Relaxed point defects in Al5PSi18C20N4 (Pm)

Each is one defect in a periodic cell, named by the atoms that it adds and removes. Nearby atoms may have rearranged, and its site needn't be the most stable one. Unless it was free, the lattice is the bulk crystal's, which may come from another functional.

N in place of one Al atom (Al19C80N17P4Si72, charge -1, atomic moments summing to 0.6 μB), loosely relaxed in r2SCAN:
192
Lattice="10.667 -6.17 -0.0006 10.667 6.17 -0.0006 -0.0088 0 15.1339" pbc="T T T"
Si 13.289 -4.613 0.039
Si 13.287 4.595 0.016
N 11.303 -5.638 0.379
C 0.165 0.076 1.722
C 10.681 -3.064 1.804
C 5.35 3.095 1.82
C 10.678 3.064 1.784
C 16.003 3.081 1.819
C 8.017 -4.635 1.874
C 2.685 -1.553 1.912
C 8.009 -1.542 1.882
C 13.346 -1.536 1.886
C 18.683 -1.528 1.856
C 8.009 1.54 1.877
C 13.342 1.535 1.885
C 2.723 1.565 1.925
C 5.348 -0.001 1.977
C 10.679 0 1.966
C 16.015 0.002 1.967
Si 9.831 4.671 2.322
Si 9.815 -4.628 2.416
Si 7.136 -3.091 2.461
Si 12.47 -3.079 2.478
Si 4.462 -1.527 2.495
Si 9.788 -1.52 2.478
Si 15.124 -1.52 2.485
Si 1.849 0.02 2.519
Si 7.113 0 2.497
Si 12.439 -0.002 2.499
Si 17.785 -0.002 2.484
Si 4.482 1.536 2.503
Si 9.787 1.525 2.472
Si 15.118 1.519 2.486
Si 7.147 3.099 2.454
Si 12.456 3.075 2.471
N 9.809 -4.632 4.208
N 7.108 -3.091 4.242
N 7.117 3.097 4.237
N 12.436 3.078 4.25
N 9.828 4.662 4.156
N 12.439 -3.079 4.256
N 4.455 -1.564 4.276
N 9.784 -1.564 4.262
N 15.117 -1.56 4.268
N 1.816 0.004 4.288
N 7.14 0.001 4.282
N 12.465 -0.002 4.283
N 17.804 0 4.271
N 4.469 1.566 4.284
N 9.787 1.568 4.256
N 15.115 1.56 4.268
Al 19.586 -0.001 4.941
Al 8.911 3.12 4.936
Al 11.569 -4.627 4.976
Al 8.896 -3.1 4.963
Al 14.223 -3.084 4.993
Al 6.237 -1.543 4.985
Al 11.56 -1.541 4.986
Al 16.9 -1.539 4.977
Al 3.591 0.003 4.997
Al 8.91 0.004 4.98
Al 14.236 -0.002 4.985
Al 6.248 1.549 4.987
Al 11.559 1.54 4.983
Al 16.897 1.537 4.977
Al 14.218 3.083 4.99
Al 11.568 4.633 4.962
C 11.553 -4.629 6.94
C 8.885 -3.092 6.931
C 6.217 -1.545 6.947
C 11.553 -1.547 6.946
C 16.885 -1.547 6.938
C 8.892 -0.003 6.939
C 14.222 -0.004 6.944
C 19.561 -0.004 6.916
C 6.22 1.54 6.948
C 11.553 1.539 6.943
C 16.885 1.54 6.938
C 8.889 3.091 6.915
C 11.553 4.624 6.931
C 14.214 -3.089 6.954
C 3.556 -0.002 6.954
C 14.214 3.083 6.951
Si 7.996 -1.545 7.547
Si 15.998 -0.004 7.549
Si 7.999 1.541 7.541
Si 18.664 1.533 7.54
Si 10.662 3.084 7.545
Si 7.999 4.628 7.538
Si 10.664 6.166 7.545
Si 10.661 -3.091 7.552
Si 2.66 -1.542 7.558
Si 13.328 -1.544 7.557
Si 5.327 -0.003 7.564
Si 10.665 -0.004 7.552
Si 2.66 1.536 7.562
Si 13.329 1.536 7.554
Si 5.329 3.082 7.555
Si 15.995 3.081 7.553
C 10.653 -3.092 9.467
C 7.984 -1.546 9.459
C 13.323 -1.544 9.467
C 5.308 -0.006 9.483
C 10.658 -0.007 9.46
C 15.993 -0.006 9.457
C 2.649 1.534 9.478
C 7.987 1.534 9.455
C 13.323 1.533 9.465
C 18.658 1.53 9.454
C 5.319 3.08 9.467
C 10.653 3.08 9.461
C 15.986 3.079 9.465
C 7.991 4.625 9.451
C 13.315 4.626 9.474
C 10.657 6.164 9.458
Si 11.537 -4.638 10.087
Si 8.868 -3.093 10.067
Si 14.204 -3.09 10.074
Si 6.205 -1.547 10.079
Si 11.543 -1.547 10.076
Si 16.882 -1.546 10.07
Si 3.527 -0.005 10.114
Si 8.882 -0.006 10.072
Si 14.221 -0.005 10.077
Si 19.552 -0.009 10.082
Si 6.207 1.536 10.078
Si 11.543 1.536 10.073
Si 16.88 1.534 10.07
Si 8.87 3.079 10.068
Si 14.203 3.08 10.071
Si 11.536 4.625 10.087
C 11.526 -4.635 11.997
C 8.854 -3.093 11.96
C 14.191 -3.09 11.969
C 6.192 -1.544 11.985
C 11.541 -1.546 11.978
C 16.876 -1.547 11.973
C 8.883 -0.011 11.977
C 14.227 -0.006 11.985
C 19.556 -0.012 11.983
C 6.194 1.53 11.983
C 11.54 1.531 11.976
C 16.875 1.533 11.974
C 8.856 3.075 11.954
C 14.19 3.079 11.967
C 11.525 4.62 11.992
C 3.503 -0.004 12.062
Si 9.752 -4.63 12.616
Si 7.077 -3.091 12.582
Si 12.413 -3.092 12.588
Si 4.411 -1.563 12.607
Si 9.759 -1.569 12.589
Si 15.102 -1.566 12.588
Si 7.108 -0.007 12.601
Si 12.449 -0.007 12.599
Si 17.787 -0.007 12.597
Si 9.757 1.548 12.587
Si 4.415 1.556 12.617
Si 15.099 1.555 12.587
Si 7.083 3.076 12.581
Si 12.409 3.079 12.585
Si 9.756 4.604 12.644
Si 1.692 -0.009 12.684
C 9.717 -4.463 14.472
C 7 -3.088 14.516
C 12.353 -3.083 14.514
C 9.759 -1.656 14.487
C 15.094 -1.655 14.491
C 4.386 -1.645 14.503
C 7.194 -0.009 14.465
C 12.545 -0.011 14.464
C 17.869 -0.009 14.454
C 9.761 1.607 14.481
C 15.088 1.649 14.491
C 4.404 1.652 14.51
C 7.007 3.079 14.512
C 12.34 3.059 14.515
C 9.728 4.441 14.481
C 1.729 0.003 14.644
P 10.626 -3.105 15.081
P 15.958 -3.092 15.085
Si 7.99 -1.551 15.104
Si 13.328 -1.549 15.108
Al 5.334 0.003 15.124
Al 10.683 -0.016 15.113
Al 16.025 -0.004 15.114
Si 7.992 1.536 15.097
Si 13.318 1.533 15.109
Si 18.672 1.52 15.098
P 10.595 3.082 15.053
P 15.943 3.087 15.087
Si 8.03 4.629 15.083

N in place of one Al atom (Al19C80N17P4Si72, charge -3, atomic moments summing to 0.6 μB), loosely relaxed in r2SCAN:
192
Lattice="10.667 -6.17 -0.0006 10.667 6.17 -0.0006 -0.0088 0 15.1339" pbc="T T T"
C 5.35 -3.082 1.748
C 10.67 -3.067 1.805
C 16.01 -3.056 1.784
C 10.686 3.111 1.825
C 10.653 -6.151 1.9
C 8.008 -4.614 1.867
C 13.351 -4.594 1.851
C 2.69 -1.498 1.871
C 8.011 -1.522 1.875
C 13.342 -1.511 1.881
C 18.683 -1.524 1.883
C 5.359 0.041 1.929
C 8.022 1.561 1.881
C 13.344 1.577 1.895
C 10.682 0.021 1.967
C 16.009 0.028 1.968
Si 9.785 -4.643 2.481
Si 7.124 -3.071 2.469
Si 12.473 -3.069 2.468
Si 4.494 -1.5 2.47
Si 9.787 -1.504 2.486
Si 15.124 -1.501 2.495
Si 7.102 0.025 2.498
Si 12.449 0.036 2.511
Si 17.775 0.016 2.504
Si 1.76 0.051 2.499
Si 4.455 1.541 2.524
Si 9.8 1.553 2.496
Si 15.124 1.569 2.526
Si 7.13 3.106 2.478
Si 12.494 3.149 2.516
Si 9.806 4.683 2.522
N 4.707 -1.735 4.089
N 7.162 -3.092 4.238
N 12.433 -3.024 4.237
N 1.608 0.15 4.153
N 4.542 1.735 4.198
N 7.139 3.11 4.249
N 9.763 -4.568 4.252
N 9.793 -1.532 4.264
N 15.109 -1.512 4.269
N 7.172 0.031 4.271
N 17.809 0.018 4.281
N 12.469 0.051 4.288
N 9.816 1.595 4.271
N 15.118 1.601 4.287
N 12.482 3.167 4.28
N 9.814 4.64 4.281
Al 11.568 -4.592 4.943
Al 6.254 -1.523 4.935
Al 6.184 1.545 4.949
Al 8.896 -3.072 4.972
Al 14.234 -3.111 4.952
Al 11.576 -1.5 4.971
Al 16.894 -1.533 4.965
Al 8.923 0.038 4.972
Al 19.607 0.007 4.967
Al 14.254 0.063 4.976
Al 11.609 1.633 4.989
Al 16.883 1.574 4.967
Al 8.925 3.136 4.976
Al 14.252 3.433 5.093
Al 11.872 4.824 5.108
N 3.063 -0.932 5.872
C 11.517 -4.65 6.927
C 8.878 -3.098 6.942
C 14.199 -3.122 6.933
C 6.217 -1.586 6.92
C 11.545 -1.559 6.937
C 16.874 -1.567 6.937
C 3.506 -0.105 6.933
C 8.884 -0.016 6.938
C 14.215 -0.04 6.945
C 19.541 -0.013 6.942
C 6.205 1.515 6.929
C 16.884 1.523 6.943
C 8.856 3.058 6.948
C 11.544 1.528 6.959
C 14.214 2.986 7.046
C 11.466 4.579 7.043
Si 10.654 -3.104 7.534
Si 7.987 -1.559 7.531
Si 13.326 -1.577 7.532
Si 5.327 -0.05 7.498
Si 10.66 -0.014 7.54
Si 15.991 -0.021 7.537
Si 2.622 1.495 7.503
Si 7.974 1.519 7.532
Si 18.655 1.523 7.536
Si 5.312 3.052 7.526
Si 7.984 4.611 7.538
Si 13.324 1.483 7.573
Si 15.983 3.05 7.561
Si 10.618 3.053 7.573
Si 13.253 4.508 7.597
Si 10.639 6.142 7.562
C 5.314 -0.021 9.432
C 2.658 1.508 9.437
C 10.659 -3.099 9.456
C 7.989 -1.551 9.452
C 13.323 -1.563 9.453
C 10.658 -0.019 9.457
C 15.993 -0.016 9.457
C 7.984 1.519 9.454
C 13.314 1.501 9.488
C 18.659 1.526 9.458
C 5.321 3.067 9.452
C 10.641 3.051 9.491
C 15.995 3.067 9.479
C 7.99 4.616 9.46
C 13.309 4.59 9.508
C 10.654 6.16 9.476
Si 8.876 -3.096 10.049
Si 14.205 -3.109 10.043
Si 6.206 1.52 10.05
Si 11.55 -4.645 10.059
Si 6.211 -1.553 10.058
Si 11.548 -1.556 10.06
Si 16.879 -1.557 10.059
Si 3.547 -0.029 10.059
Si 8.886 -0.014 10.063
Si 14.219 -0.026 10.073
Si 19.552 -0.012 10.072
Si 11.541 1.517 10.083
Si 16.883 1.525 10.067
Si 8.865 3.064 10.065
Si 14.206 3.054 10.072
Si 11.532 4.607 10.08
C 8.874 -3.087 11.946
C 14.204 -3.094 11.945
C 11.557 -4.634 11.966
C 6.22 -1.541 11.965
C 11.554 -1.542 11.969
C 16.884 -1.548 11.968
C 3.57 -0.007 11.971
C 8.902 -0.003 11.975
C 14.234 -0.013 11.979
C 19.566 -0.006 11.982
C 6.217 1.531 11.961
C 11.551 1.531 11.986
C 16.887 1.53 11.973
C 8.865 3.076 11.961
C 14.206 3.071 11.967
C 11.545 4.623 11.984
Si 9.777 -4.611 12.575
Si 7.096 -3.088 12.565
Si 12.428 -3.087 12.569
Si 4.442 -1.565 12.583
Si 9.776 -1.561 12.579
Si 15.106 -1.567 12.581
Si 1.796 -0.004 12.594
Si 7.127 -0.002 12.591
Si 12.462 -0.003 12.602
Si 17.792 -0.007 12.598
Si 15.107 1.547 12.586
Si 4.442 1.555 12.578
Si 9.775 1.556 12.592
Si 7.09 3.078 12.573
Si 12.427 3.081 12.584
Si 9.77 4.602 12.588
C 1.89 0.011 14.448
C 7.224 0.009 14.45
C 9.77 -4.505 14.466
C 7.036 -3.081 14.486
C 12.362 -3.072 14.498
C 4.442 -1.651 14.472
C 9.77 -1.644 14.479
C 15.101 -1.645 14.474
C 12.553 0.011 14.465
C 17.885 0.002 14.458
C 15.1 1.649 14.471
C 4.439 1.666 14.467
C 9.772 1.661 14.491
C 7.03 3.09 14.501
C 12.364 3.094 14.511
C 9.767 4.516 14.477
Si 8.002 -4.622 15.107
Si 13.341 -4.613 15.11
P 10.635 -3.077 15.081
P 15.97 -3.072 15.086
Si 2.673 -1.527 15.123
Si 7.999 -1.534 15.108
Si 13.337 -1.53 15.117
Al 0.021 0.006 15.098
Al 5.361 0.015 15.115
Al 10.695 0.01 15.126
Al 16.024 0.009 15.129
Si 8.002 1.552 15.117
Si 13.338 1.558 15.128
P 10.64 3.098 15.1
P 15.975 3.077 15.07
Si 8.005 4.634 15.122

N in place of one Si atom (Al20C80N17P4Si71, charge +1), loosely relaxed in r2SCAN:
192
Lattice="10.667 -6.17 -0.0006 10.667 6.17 -0.0006 -0.0088 0 15.1339" pbc="T T T"
C 5.332 -3.086 1.823
C 10.66 -3.085 1.811
C 15.994 -3.085 1.812
C 10.66 3.084 1.816
C 2.662 -1.534 1.894
C 8.001 -1.54 1.883
C 13.331 -1.541 1.883
C 18.666 -1.54 1.881
C 2.665 1.541 1.883
C 7.999 1.54 1.882
C 13.329 1.533 1.893
C 18.668 1.539 1.883
C 0.001 0.001 1.967
C 5.336 0 1.968
C 10.668 -0.002 1.967
C 16.003 -0.001 1.967
Si 9.776 -4.648 2.483
Si 7.132 -3.086 2.48
Si 12.454 -3.086 2.466
Si 4.444 -1.52 2.49
Si 9.776 -1.523 2.483
Si 15.11 -1.523 2.483
Si 1.759 0.01 2.511
Si 7.099 0.001 2.497
Si 12.426 -0.011 2.511
Si 17.766 -0.002 2.496
Si 4.443 1.522 2.483
Si 9.775 1.521 2.484
Si 15.11 1.519 2.489
Si 7.121 3.084 2.467
Si 12.452 3.084 2.473
Si 9.775 4.647 2.484
N 12.429 -3.085 4.246
N 7.094 3.084 4.245
N 9.772 -4.611 4.267
N 7.121 -3.086 4.271
N 4.442 -1.559 4.274
N 9.772 -1.56 4.267
N 15.108 -1.563 4.264
N 1.776 0.025 4.308
N 7.125 0.001 4.28
N 12.443 -0.027 4.308
N 17.793 -0.002 4.279
N 4.44 1.562 4.264
N 9.773 1.561 4.265
N 15.109 1.558 4.273
N 12.425 3.084 4.254
N 9.773 4.607 4.265
Al 11.531 -4.591 5.004
Al 8.919 -3.086 5.008
Al 14.215 -3.086 4.977
Al 11.53 -1.581 5.004
Al 6.228 -1.542 4.98
Al 16.888 -1.543 4.976
Al 3.56 0.007 4.983
Al 8.895 0.004 4.977
Al 14.227 -0.009 4.982
Al 19.562 -0.006 4.976
Al 6.22 1.542 4.977
Al 11.549 1.534 4.981
Al 16.895 1.539 4.98
Al 8.875 3.084 4.981
Al 14.211 3.084 4.988
Al 11.549 4.634 4.98
C 14.225 -3.086 6.94
C 6.26 -1.564 6.942
C 16.89 -1.547 6.938
C 3.529 0.019 6.943
C 8.89 0.007 6.938
C 14.197 -0.022 6.942
C 19.557 -0.009 6.938
C 6.223 1.545 6.939
C 11.554 1.505 6.942
C 16.927 1.561 6.941
C 8.882 3.084 6.942
C 14.219 3.084 6.949
C 11.555 4.664 6.942
C 11.444 -4.432 7.027
C 9.109 -3.086 7.033
C 11.444 -1.74 7.028
Si 16.008 -0.009 7.55
Si 10.633 -6.135 7.578
Si 8.052 -4.646 7.58
Si 13.319 -4.581 7.578
Si 5.341 -3.086 7.555
N 10.664 -3.086 7.584
Si 13.319 -1.591 7.579
Si 2.663 -1.535 7.556
Si 8.052 -1.527 7.58
Si 5.341 0.007 7.55
Si 10.633 -0.038 7.578
Si 7.996 1.544 7.552
Si 13.33 1.532 7.555
Si 5.336 3.084 7.552
Si 10.655 3.084 7.551
Si 7.997 4.624 7.553
C 10.666 -3.086 9.268
C 5.333 -3.086 9.466
C 2.666 -1.539 9.463
C 7.999 -1.529 9.47
C 13.342 -1.544 9.469
C 5.337 -0.001 9.455
C 10.661 0.005 9.466
C 16.003 -0.002 9.455
C 2.676 1.541 9.469
C 8 1.538 9.462
C 13.333 1.536 9.463
C 18.666 1.527 9.47
C 5.331 3.083 9.464
C 10.664 3.083 9.46
C 7.999 4.629 9.463
C 10.661 6.162 9.466
Si 11.562 -4.641 10.021
Si 8.87 -3.086 10.015
Si 11.561 -1.531 10.022
Si 14.224 -3.086 10.077
Si 6.217 -1.539 10.071
Si 16.89 -1.543 10.071
Si 3.567 -0.005 10.074
Si 8.892 0.007 10.088
Si 14.234 0.003 10.074
Si 19.559 -0.01 10.087
Si 6.223 1.541 10.072
Si 11.557 1.545 10.071
Si 16.884 1.538 10.071
Si 8.881 3.084 10.066
Si 14.216 3.084 10.065
Si 11.557 4.622 10.071
C 11.545 -4.615 11.937
C 8.893 -3.086 11.924
C 11.545 -1.557 11.938
C 14.21 -3.086 11.967
C 6.222 -1.538 11.974
C 16.888 -1.539 11.975
C 3.572 0 11.98
C 8.903 0.002 11.988
C 14.239 -0.002 11.98
C 19.57 -0.004 11.987
C 6.221 1.538 11.976
C 11.554 1.539 11.974
C 16.889 1.536 11.974
C 8.875 3.084 11.963
C 14.208 3.084 11.962
C 11.553 4.629 11.973
Si 9.777 -4.612 12.572
Si 7.098 -3.086 12.559
Si 12.427 -3.086 12.561
Si 4.443 -1.561 12.588
Si 9.777 -1.56 12.572
Si 15.112 -1.559 12.587
Si 1.793 0.002 12.58
Si 7.126 0 12.6
Si 12.46 -0.003 12.579
Si 17.794 -0.002 12.599
Si 4.445 1.557 12.588
Si 9.777 1.56 12.588
Si 15.11 1.559 12.587
Si 7.094 3.085 12.575
Si 12.429 3.085 12.578
Si 9.777 4.609 12.589
C 9.765 -4.517 14.477
C 7.028 -3.086 14.504
C 12.354 -3.086 14.502
C 4.43 -1.653 14.492
C 9.764 -1.655 14.477
C 15.097 -1.653 14.488
C 1.876 0.005 14.451
C 7.214 0 14.464
C 12.543 -0.007 14.45
C 17.88 -0.001 14.463
C 4.431 1.652 14.489
C 9.764 1.652 14.489
C 15.097 1.651 14.491
C 7.022 3.084 14.511
C 12.355 3.084 14.516
C 9.764 4.516 14.49
Si 7.995 -4.628 15.107
P 10.627 -3.086 15.076
P 15.96 -3.086 15.083
Si 2.658 -1.538 15.112
Si 7.995 -1.543 15.107
Si 13.327 -1.544 15.107
Al 0.02 0.001 15.116
Al 5.355 0 15.12
Al 10.687 -0.002 15.115
Al 16.021 -0.001 15.119
Si 2.66 1.542 15.106
Si 7.994 1.543 15.11
Si 13.325 1.537 15.111
P 10.627 3.084 15.086
P 15.963 3.084 15.084
Si 7.994 4.627 15.11

N in place of one Si atom (Al20C80N17P4Si71, charge -1), loosely relaxed in r2SCAN:
192
Lattice="10.667 -6.17 -0.0006 10.667 6.17 -0.0006 -0.0088 0 15.1339" pbc="T T T"
Si 2.713 1.553 0.005
C 5.327 -3.082 1.814
C 10.658 -3.08 1.818
C 10.662 3.087 1.819
C 8.001 -4.627 1.881
C 13.306 -4.629 1.923
C 16.018 -3.042 1.874
C 2.667 -1.534 1.891
C 8.003 -1.537 1.883
C 13.338 -1.54 1.897
C 18.673 -1.534 1.888
C 7.998 1.546 1.895
C 13.334 1.542 1.888
C 0.001 0 1.969
C 5.347 -0.012 1.992
C 10.671 0.002 1.972
C 16.004 0.011 1.971
Si 9.777 -4.646 2.483
Si 7.122 -3.081 2.465
Si 12.452 -3.088 2.482
Si 4.449 -1.516 2.492
Si 9.776 -1.521 2.487
Si 15.121 -1.514 2.506
Si 1.762 0.008 2.512
Si 7.097 0 2.506
Si 12.435 -0.001 2.505
Si 17.767 0.004 2.497
Si 4.445 1.535 2.455
Si 9.775 1.524 2.491
Si 15.112 1.527 2.487
Si 7.121 3.099 2.491
Si 12.457 3.089 2.474
Si 9.777 4.652 2.487
N 7.096 -3.086 4.243
N 9.773 -4.608 4.264
N 12.423 -3.076 4.26
N 4.439 -1.567 4.273
N 9.775 -1.56 4.269
N 15.105 -1.546 4.286
N 1.786 -0.007 4.294
N 7.134 0 4.289
N 12.458 0.004 4.289
N 17.795 0.003 4.28
N 4.442 1.562 4.264
N 9.779 1.562 4.273
N 15.108 1.564 4.269
N 7.11 3.089 4.267
N 12.427 3.084 4.252
N 9.776 4.609 4.269
Al 11.553 -4.628 4.979
Al 8.878 -3.085 4.984
Al 14.214 -3.085 4.978
Al 6.222 -1.541 4.976
Al 11.554 -1.538 4.99
Al 16.89 -1.539 4.983
Al 3.566 0.004 4.972
Al 8.9 0.001 4.989
Al 14.229 0.005 4.995
Al 19.566 0 4.983
Al 6.219 1.543 4.974
Al 11.555 1.542 4.992
Al 16.888 1.542 4.981
Al 8.883 3.085 4.996
Al 14.211 3.085 4.99
Al 11.554 4.627 4.989
C 11.55 -4.63 6.936
C 8.886 -3.089 6.945
C 14.218 -3.087 6.934
C 6.226 -1.553 6.933
C 16.893 -1.541 6.939
C 3.559 -0.007 6.929
C 8.898 -0.004 6.947
C 19.56 -0.004 6.944
C 6.226 1.54 6.93
C 16.89 1.54 6.942
C 14.218 3.078 6.949
C 11.553 4.62 6.947
C 11.556 -1.545 6.95
C 14.226 -0.001 6.953
C 11.557 1.54 6.956
C 8.889 3.082 6.954
Si 2.666 -1.545 7.545
Si 8.001 -1.545 7.549
Si 5.337 -0.007 7.525
Si 2.663 1.536 7.528
Si 7.999 1.536 7.548
Si 5.334 3.084 7.53
Si 16 3.081 7.548
Si 10.666 -3.089 7.551
Si 13.335 -1.547 7.552
Si 0.002 -0.004 7.551
Si 10.669 -0.005 7.563
Si 16.003 -0.004 7.552
Si 13.334 1.536 7.564
Si 18.667 1.537 7.55
Si 10.665 3.081 7.565
Si 8 4.626 7.554
C 5.34 -0.014 9.42
C 2.658 1.53 9.425
C 5.336 3.086 9.429
C 10.665 -3.091 9.465
C 13.338 -1.554 9.466
C 2.665 -1.544 9.454
C 8 -1.545 9.461
C 0.001 -0.005 9.461
C 10.67 -0.009 9.476
C 16.004 -0.006 9.462
C 7.994 1.531 9.46
C 13.336 1.531 9.48
C 18.667 1.534 9.463
C 10.661 3.081 9.483
C 15.999 3.079 9.463
C 7.999 4.626 9.466
Si 14.231 -3.119 10.034
Si 3.572 0.008 10.027
Si 6.198 1.534 10.032
Si 11.561 -4.635 10.063
Si 8.883 -3.089 10.064
Si 11.566 -1.554 10.078
Si 16.886 -1.551 10.067
Si 6.22 -1.542 10.06
Si 8.888 -0.002 10.078
Si 14.233 -0.018 10.082
Si 19.563 -0.006 10.075
Si 11.555 1.535 10.086
Si 16.889 1.535 10.071
Si 8.869 3.075 10.072
Si 14.217 3.089 10.067
Si 11.562 4.63 10.074
C 14.33 -3.305 11.927
C 3.678 0.182 11.917
C 5.991 1.53 11.924
C 11.557 -4.637 11.971
C 8.875 -3.091 11.962
C 11.595 -1.572 11.985
C 6.223 -1.544 11.968
C 16.887 -1.547 11.975
C 8.869 0.011 11.988
C 14.242 -0.049 11.99
C 19.569 -0.005 11.984
N 4.444 1.524 11.976
C 11.554 1.535 11.992
C 16.889 1.535 11.977
C 8.829 3.06 11.971
C 14.211 3.121 11.966
C 11.587 4.65 11.981
Si 9.783 -4.616 12.588
Si 12.495 -3.152 12.597
Si 7.093 -3.085 12.576
Si 15.131 -1.653 12.611
Si 9.779 -1.567 12.59
Si 4.463 -1.483 12.592
Si 7.051 0.018 12.608
Si 12.469 -0.016 12.607
Si 17.791 -0.01 12.601
Si 1.859 0.055 12.609
Si 9.762 1.554 12.595
Si 15.114 1.554 12.59
Si 7.003 3.05 12.599
Si 12.433 3.093 12.583
Si 9.773 4.608 12.59
C 9.767 -4.518 14.489
C 7.022 -3.083 14.512
C 12.362 -3.093 14.527
C 9.764 -1.652 14.49
C 15.102 -1.66 14.508
C 4.436 -1.635 14.494
C 1.894 0.016 14.473
C 7.201 0.004 14.469
C 12.549 -0.003 14.473
C 17.88 -0.001 14.465
C 9.759 1.652 14.497
C 15.099 1.656 14.49
C 7.003 3.083 14.533
C 12.359 3.089 14.519
C 9.765 4.517 14.491
C 4.428 1.669 14.711
Si 7.995 -4.628 15.108
P 10.636 -3.085 15.085
P 15.931 -3.117 15.13
Si 13.337 -1.55 15.119
Si 2.668 -1.527 15.115
Si 7.99 -1.535 15.107
Al 0.034 0.002 15.116
Al 5.334 0.044 15.127
Al 10.688 0.001 15.122
Al 16.017 -0.007 15.118
Si 7.979 1.549 15.117
Si 13.328 1.543 15.114
P 10.627 3.085 15.088
P 15.958 3.097 15.081
Si 7.987 4.618 15.112
